Relaxed crystal structures

Fe3O2F4 (Amm2), relaxed in r2SCAN+U:
{"group": "Amm2", "cell": {"a": 9.19, "b": 6.903, "c": 6.45}, "sites": [["Fe", "2a", 0, 0, 0.478], ["Fe", "4c", 0.3441, 0, 0.4813], ["Fe", "2b", 0.5, 0, -0.0169], ["Fe", "4c", 0.1668, 0, 0.0197], ["O", "2b", 0.5, 0, 0.2808], ["O", "2b", 0.5, 0, 0.6892], ["O", "4c", 0.171, 0, 0.3144], ["F", "4c", 0.1662, 0, 0.7067], ["F", "4d", 0, 0.212, 0.0081], ["F", "8f", 0.3409, 0.2034, -0.009]]}

Mn3Fe2O4F4 (R3m), relaxed in r2SCAN+U:
{"group": "R3m", "cell": {"a": 6.139, "c": 15.144}, "sites": [["Fe", "3a", 0, 0, 0], ["Fe", "3a", 0, 0, 0.6386], ["Mn", "9b", 0.1725, -0.1725, 0.4629], ["O", "3a", 0, 0, 0.8763], ["O", "9b", 0.159, -0.159, 0.7075], ["F", "3a", 0, 0, 0.3958], ["F", "9b", -0.1435, 0.1435, 0.5495]]}

Fe2VO3F3 (P1), relaxed in r2SCAN+U:
{"group": "P1", "cell": {"a": 5.001, "b": 5.054, "c": 4.446, "alpha": 91.65, "beta": 89.34, "gamma": 120.33}, "sites": [["Fe", "1a", 0.3333, 0.6667, 0.975], ["Fe", "1a", 0.6968, 0.3581, 0.9466], ["V", "1a", 0.0215, 0.015, 0.3712], ["O", "1a", 0.3202, 1.01, 0.1796], ["O", "1a", 0.0173, 0.3265, 0.1849], ["O", "1a", 0.6866, 0.6961, 0.1729], ["F", "1a", 0.6888, 1.009, 0.6798], ["F", "1a", 0.0291, 0.699, 0.6709], ["F", "1a", 0.3287, 0.3422, 0.6783]]}

FeOF (P31m), relaxed in HSE06:
{"group": "P31m", "cell": {"a": 5.042, "c": 4.445}, "sites": [["Fe", "2b", "1/3", "2/3", 0], ["Fe", "1a", 0, 0, 0.3976], ["O", "3c", 0.3291, 0, 0.196], ["F", "3c", 0.6616, 0, 0.7145]]}
